Relaxed surfaces of Fe2Co5Be (Pbam)

Miller indices refer to the conventional cell with roughly a = 4.8 Å, b = 9.3 Å, c = 3.8 Å. A slab's termination, or an adsorbate's site, needn't be the most stable one. Unless it was free, the lattice is the bulk crystal's, which may come from another functional.

A (041) slab (12 Be, 60 Co and 24 Fe atoms, net moment 170.5 μB), relaxed in r2SCAN:
96
Lattice="4.7642 0 0 0 17.9903 0 0 0 24.2545" pbc="T T F"
Co 2.795 0.633 7.244
Fe 0.432 0.652 7.153
Co 1.96 2.935 7.204
Co 4.357 2.906 7.205
Co 1.251 5.184 7.217
Fe 3.634 5.171 7.154
Be 0.681 7.409 7.197
Co 3.053 7.466 7.204
Fe 1.95 9.648 7.153
Co 4.352 9.628 7.244
Co 0.423 11.93 7.204
Co 2.789 11.902 7.205
Co 1.131 14.179 7.217
Fe 3.512 14.166 7.154
Be 1.701 16.405 7.197
Co 4.093 16.461 7.204
Co 1.095 1.859 9.136
Be 0.339 4.054 9.09
Co 2.734 4.117 9.105
Co 4.403 6.345 9.121
Fe 2.005 6.37 9.108
Co 1.287 10.854 9.136
Be 2.043 13.05 9.09
Co 4.413 13.112 9.105
Co 2.743 15.34 9.121
Fe 0.377 15.365 9.108
Fe 3.501 1.875 9.163
Co 0.53 8.605 9.171
Co 2.891 8.631 9.216
Fe 3.646 10.87 9.163
Co 1.852 17.6 9.171
Co 4.255 17.626 9.216
Be 0.128 0.837 11.142
Co 2.507 0.829 11.129
Fe 1.734 3.086 11.089
Co 4.135 3.053 11.076
Co 0.757 5.298 11.122
Be 2.255 9.832 11.142
Co 4.64 9.824 11.129
Co 3.012 12.048 11.076
Fe 0.648 12.081 11.089
Co 1.625 14.293 11.122
Co 3.118 5.318 11.179
Co 1.498 7.593 11.153
Fe 3.854 7.559 11.173
Co 4.028 14.313 11.179
Co 0.884 16.588 11.153
Fe 3.292 16.554 11.173
Co 0.736 2.068 13.075
Co 3.139 2.088 13.132
Be 2.51 6.549 13.112
Co 0.124 6.558 13.126
Fe 0.91 8.823 13.082
Co 3.266 8.789 13.101
Co 1.646 11.063 13.075
Co 4.007 11.083 13.132
Be 4.637 15.545 13.112
Co 2.258 15.553 13.126
Fe 1.472 17.818 13.082
Co 3.88 17.784 13.101
Co 1.752 4.334 13.179
Fe 4.116 4.3 13.166
Co 0.63 13.329 13.179
Fe 3.03 13.295 13.166
Co 1.873 7.75 15.038
Co 0.509 16.746 15.038
Co 2.021 1.041 15.134
Fe 4.387 1.016 15.146
Co 0.352 3.27 15.149
Fe 1.118 5.511 15.091
Co 3.477 5.528 15.119
Co 4.235 7.777 15.083
Co 0.361 10.036 15.134
Fe 2.759 10.011 15.146
Co 2.031 12.265 15.149
Fe 1.264 14.507 15.091
Co 3.669 14.523 15.119
Co 2.912 16.772 15.083
Be 2.721 3.332 15.165
Be 4.425 12.327 15.165
Co 3.634 2.202 17.038
Co 1.975 4.48 17.05
Co 0.413 6.753 17.01
Co 3.513 11.198 17.038
Co 0.407 13.475 17.05
Co 1.97 15.748 17.01
Fe 1.252 2.216 17.101
Co 4.342 4.451 17.05
Fe 2.814 6.734 17.102
Co 1.711 8.916 17.05
Be 4.083 8.972 17.058
Fe 1.13 11.211 17.101
Co 2.805 13.446 17.05
Fe 4.332 15.729 17.102
Co 0.671 17.911 17.05
Be 3.064 17.967 17.058

A (201) slab (12 Be, 60 Co and 24 Fe atoms, net moment 170 μB), relaxed in r2SCAN:
96
Lattice="9.0257 0 0 0 9.4121 0 0 0 25.341" pbc="T T F"
Co 5.172 2.336 7.199
Co 0.659 2.37 7.199
Fe 3.048 1.08 7.324
Co 7.46 1.194 7.342
Co 2.947 3.512 7.342
Fe 7.56 3.626 7.324
Co 0.927 0.044 7.673
Be 0.863 4.73 7.721
Co 5.44 4.662 7.673
Be 5.376 9.388 7.721
Fe 3.284 5.802 7.853
Fe 7.797 8.316 7.853
Co 7.816 5.878 7.953
Co 3.303 8.24 7.953
Co 5.651 7.028 8.153
Co 1.138 7.09 8.153
Co 1.866 2.308 9.13
Co 6.378 2.398 9.13
Co 4.225 1.135 9.338
Co 8.738 3.571 9.338
Fe 8.734 1.14 9.356
Fe 4.221 3.566 9.356
Co 6.648 0.009 9.625
Co 2.135 4.697 9.625
Be 2.129 -0.001 9.681
Be 6.642 4.707 9.681
Fe 0.042 5.844 9.922
Co 4.546 5.837 9.907
Co 0.033 8.281 9.907
Fe 4.555 8.275 9.922
Co 2.434 7.05 10.131
Co 6.947 7.068 10.131
Co 3.082 2.353 11.157
Co 7.595 2.353 11.157
Co 0.959 1.12 11.375
Fe 5.488 1.153 11.393
Fe 0.975 3.553 11.393
Co 5.472 3.586 11.375
Co 3.4 0.009 11.665
Be 3.403 4.714 11.661
Co 7.913 4.697 11.665
Be 7.916 9.404 11.661
Co 1.331 5.825 11.946
Fe 5.827 5.857 11.925
Fe 1.314 8.261 11.925
Co 5.844 8.294 11.946
Co 3.728 7.06 12.163
Co 8.241 7.058 12.163
Co 4.333 2.354 13.178
Co 8.845 2.352 13.178
Co 6.73 1.119 13.395
Fe 2.234 1.151 13.416
Co 2.217 3.588 13.395
Fe 6.747 3.555 13.416
Be 4.658 0.008 13.68
Be 0.145 4.698 13.68
Co 4.661 4.715 13.676
Co 0.148 9.403 13.676
Fe 2.573 5.859 13.948
Fe 7.085 8.259 13.948
Co 7.102 5.826 13.966
Co 2.589 8.292 13.966
Co 0.466 7.059 14.184
Co 4.979 7.059 14.184
Co 5.627 2.344 15.21
Co 1.114 2.362 15.21
Co 3.515 1.131 15.434
Fe 8.018 1.138 15.419
Fe 3.506 3.568 15.419
Co 8.028 3.575 15.434
Be 1.419 0.001 15.66
Co 1.413 4.715 15.716
Be 5.932 4.705 15.66
Co 5.926 9.403 15.716
Co 3.836 5.841 16.003
Fe 8.353 5.846 15.985
Fe 3.84 8.272 15.985
Co 8.349 8.277 16.003
Co 6.195 7.014 16.211
Co 1.682 7.104 16.211
Co 2.41 2.322 17.187
Co 6.923 2.384 17.187
Co 0.245 1.172 17.388
Co 4.758 3.534 17.388
Fe 4.777 1.096 17.488
Fe 0.264 3.61 17.488
Be 7.198 0.024 17.62
Be 2.685 4.682 17.62
Co 7.134 4.75 17.668
Co 2.621 9.369 17.668
Fe 5.013 5.786 18.017
Co 0.601 5.9 17.999
Co 5.114 8.218 17.999
Fe 0.5 8.332 18.017
Co 2.889 7.042 18.142
Co 7.402 7.077 18.142

A (001) slab (6 Be, 30 Co and 12 Fe atoms, net moment 86 μB), relaxed in r2SCAN with the first 16 atoms held:
48
Lattice="4.7642 0 0 0 9.4121 0 0 0 23.7224" pbc="T T F"
Fe 0.862 1.141 10.903
Co 3.225 1.125 10.903
Co 0.842 3.581 10.903
Fe 3.244 3.565 10.903
Fe 1.521 5.847 10.903
Co 3.922 5.831 10.903
Co 1.54 8.287 10.903
Fe 3.903 8.271 10.903
Co 0 0 12.819
Be 2.382 0 12.819
Co 4.125 2.346 12.819
Co 1.743 2.36 12.819
Be 0 4.706 12.819
Co 2.382 4.706 12.819
Co 0.639 7.066 12.819
Co 3.021 7.052 12.819
Fe 0.585 1.301 6.911
Fe 2.967 3.405 6.911
Fe 1.797 6.007 6.911
Fe 4.179 8.111 6.911
Co 2.983 0.986 7.309
Co 0.601 3.72 7.309
Co 4.163 5.692 7.309
Co 1.781 8.426 7.309
Co 0 0 8.894
Co 2.382 4.706 8.894
Co 1.792 2.304 8.961
Co 4.174 2.402 8.961
Co 0.59 7.01 8.961
Co 2.972 7.108 8.961
Be 2.382 0 9.211
Be 0 4.706 9.211
Co 3.196 1.139 14.723
Co 0.814 3.568 14.723
Co 3.95 5.845 14.723
Co 1.568 8.274 14.723
Fe 0.824 1.122 14.76
Fe 3.206 3.584 14.76
Fe 1.558 5.828 14.76
Fe 3.94 8.291 14.76
Be 2.382 0 16.511
Be 0 4.706 16.511
Co 4.023 2.321 16.585
Co 1.641 2.385 16.585
Co 3.123 7.027 16.585
Co 0.741 7.091 16.585
Co 0 0 16.717
Co 2.382 4.706 16.717

A (010) slab (4 Be, 20 Co and 8 Fe atoms, net moment 57.1 μB), relaxed in r2SCAN with the first 16 atoms held:
32
Lattice="3.833 0 0 0 4.7642 0 0 0 31.8392" pbc="T T F"
Be 1.916 0 11.776
Co 1.916 2.382 11.776
Fe 0 1.521 12.917
Co 0 3.922 12.901
Co 1.916 0.639 14.136
Co 1.916 3.021 14.122
Fe 0 3.903 15.341
Co 0 1.54 15.357
Co 1.916 0 16.482
Be 1.916 2.382 16.482
Fe 0 0.862 17.624
Co 0 3.225 17.607
Co 1.916 1.743 18.842
Co 1.916 4.125 18.829
Fe 0 3.244 20.047
Co 0 0.842 20.063
Co 1.916 3.47 7.311
Be 1.916 1.08 7.35
Fe 0 0.04 8.193
Co 0 2.41 8.261
Co 1.916 1.638 9.493
Co 1.916 4.046 9.495
Co 0 0.819 10.602
Fe 0 3.233 10.654
Be 1.916 0.017 21.196
Co 1.916 2.403 21.204
Fe 0 1.528 22.295
Co 0 3.948 22.347
Co 1.916 3.146 23.542
Co 1.916 0.744 23.552
Co 0 2.24 24.507
Fe 0 4.618 24.64

A (031) slab (10 Be, 50 Co and 20 Fe atoms, net moment 142 μB), relaxed in r2SCAN with the first 29 atoms held:
80
Lattice="4.7642 0 0 0 14.8597 0 0 0 25.9483" pbc="T T F"
Co 0.842 8.23 10.724
Co 1.743 5.973 10.993
Co 4.125 5.965 10.983
Fe 0.862 3.719 11.264
Co 3.225 3.708 11.252
Co 0 1.512 11.595
Be 2.382 1.512 11.595
Co 1.54 14.177 11.938
Fe 3.903 14.166 11.926
Co 0.639 11.92 12.207
Co 3.021 11.912 12.197
Fe 1.521 9.665 12.478
Co 3.922 9.655 12.465
Be 0 7.459 12.809
Co 2.382 7.459 12.809
Fe 3.244 5.253 13.139
Co 0.842 5.264 13.152
Co 1.743 3.007 13.421
Co 4.125 2.999 13.411
Co 3.225 0.742 13.679
Fe 0.862 0.752 13.692
Co 0 13.406 14.023
Be 2.382 13.406 14.023
Co 1.54 11.211 14.366
Fe 3.903 11.2 14.353
Co 3.021 8.946 14.625
Co 0.639 8.954 14.635
Fe 1.521 6.699 14.906
Co 3.922 6.689 14.893
Fe 3.927 5.323 7.064
Co 0.597 3.037 7.418
Co 3.005 3.133 7.449
Co 1.55 5.204 7.366
Fe 2.082 0.926 7.636
Co 4.45 0.787 7.749
Co 2.531 13.46 7.957
Be 0.121 13.326 8.102
Co 0.907 11.178 8.325
Fe 3.296 11.23 8.276
Co 4.109 9.023 8.644
Co 1.72 8.998 8.652
Co 2.711 6.741 8.827
Fe 0.32 6.84 8.797
Co 4.665 4.512 9.152
Be 2.324 4.413 9.28
Co 1.459 2.271 9.483
Fe 3.823 2.262 9.51
Co 0.651 0.014 9.782
Co 3.008 0.015 9.799
Fe 1.617 12.647 10.029
Co 4.004 12.595 10.056
Be 0.053 10.424 10.386
Co 2.438 10.428 10.372
Fe 3.281 8.207 10.716
Co 2.364 4.492 15.245
Be 4.74 4.508 15.228
Co 0.8 2.334 15.563
Fe 3.188 2.28 15.592
Co 4.072 0.031 15.834
Co 1.709 0.051 15.848
Fe 0.892 12.639 16.122
Co 3.251 12.635 16.135
Be 2.382 10.432 16.436
Co 0.002 10.414 16.464
Fe 3.855 8.217 16.782
Co 1.495 8.255 16.754
Co 3.03 5.93 17.066
Co 0.661 5.965 17.079
Fe 1.528 3.723 17.34
Co 3.928 3.753 17.286
Be 4.72 1.578 17.492
Co 2.308 1.469 17.671
Co 0.206 14.096 17.883
Fe 2.591 13.966 17.985
Co 1.669 11.791 18.203
Co 4.061 11.811 18.201
Co 3.154 9.65 18.506
Be 2.314 7.494 18.607
Fe 0.78 9.555 18.584
Co 4.645 7.347 18.758

A (021) slab (8 Be, 40 Co and 16 Fe atoms, net moment 113.7 μB), relaxed in r2SCAN:
64
Lattice="4.7642 0 0 0 12.1389 0 0 0 26.0277" pbc="T T F"
Co 0.078 11.092 7.222
Be 2.409 10.932 7.36
Fe 3.107 2.778 7.818
Fe 3.924 8.95 7.792
Co 1.545 8.867 7.888
Co 0.721 2.745 8.174
Co 1.708 0.622 8.562
Co 4.07 0.679 8.573
Co 0.633 6.795 8.582
Co 3.023 6.823 8.568
Fe 2.04 4.692 9.14
Co 4.405 4.588 9.233
Fe 0.882 10.608 9.313
Co 3.248 10.603 9.337
Co 2.384 2.475 10.029
Be 2.335 8.517 10.044
Co 4.707 8.522 10.024
Be 4.712 2.394 10.2
Co 0.803 0.354 10.839
Co 1.436 6.411 10.753
Fe 3.785 6.417 10.765
Fe 3.192 0.35 10.851
Co 0.622 4.28 11.487
Co 2.996 4.263 11.509
Co 1.746 10.332 11.56
Co 4.132 10.347 11.564
Fe 0.8 8.187 12.242
Co 3.166 8.164 12.221
Fe 1.483 2.121 12.251
Co 3.877 2.097 12.284
Be 2.32 6.076 12.958
Co 4.699 6.074 12.966
Co 2.317 0.031 13.062
Be 4.702 0.029 13.07
Co 1.495 4.009 13.744
Fe 3.865 3.984 13.777
Co 0.784 10.081 13.806
Fe 3.182 10.057 13.786
Co 0.614 1.842 14.518
Co 3.004 1.826 14.541
Co 1.75 7.898 14.464
Co 4.128 7.912 14.467
Fe 0.81 5.756 15.177
Co 3.185 5.751 15.189
Fe 1.403 11.827 15.262
Co 3.818 11.834 15.274
Be 2.329 3.712 15.828
Co 0.002 3.631 15.999
Co 2.325 9.722 16.004
Be 4.717 9.728 15.983
Co 0.866 7.642 16.691
Fe 3.265 7.636 16.715
Co 2.023 1.518 16.794
Fe 4.422 1.413 16.888
Co 3.015 11.449 17.446
Co 1.688 5.426 17.455
Co 4.09 5.483 17.466
Co 0.641 11.422 17.46
Co 3.103 3.36 17.854
Co 3.927 9.378 18.14
Fe 0.725 3.328 18.21
Fe 1.542 9.294 18.236
Be 0.027 7.313 18.668
Co 2.46 7.153 18.806
